Relaxed crystal structures

K2Mn3Te4 (Ibam), relaxed in r2SCAN:
{"group": "Ibam", "cell": {"a": 6.303, "b": 12.463, "c": 14.891}, "sites": [["K", "8j", 0.2426, 0.1265, 0], ["Mn", "4b", 0.5, 0, 0.25], ["Mn", "8g", 0, 0.2444, 0.25], ["Te", "16k", 0.2379, 0.3717, 0.1412]]}

TlMn2Te2 (I4/mmm), relaxed in r2SCAN:
{"group": "I4/mmm", "cell": {"a": 4.292, "c": 15.099}, "sites": [["Tl", "2a", 0, 0, 0], ["Mn", "4d", 0, 0.5, 0.25], ["Te", "4e", 0, 0, 0.362]]}

HgMnTe (P4/nmm), relaxed in r2SCAN:
{"group": "P4/nmm", "origin": 1, "cell": {"a": 4.345, "c": 9.833}, "sites": [["Mn", "2a", 0, 0, 0], ["Hg", "2b", 0, 0, 0.5], ["Te", "2c", 0, 0.5, 0.1674]]}

LuMn2Te5 (P4/nmm), relaxed in r2SCAN:
{"group": "P4/nmm", "origin": 1, "cell": {"a": 4.319, "c": 26.66}, "sites": [["Lu", "2c", 0, 0.5, 0.0752], ["Mn", "4f", 0, 0, 0.3784], ["Te", "2c", 0, 0.5, 0.9583], ["Te", "4f", 0, 0, 0.1686], ["Te", "2c", 0, 0.5, 0.6838], ["Te", "2c", 0, 0.5, 0.4405]]}
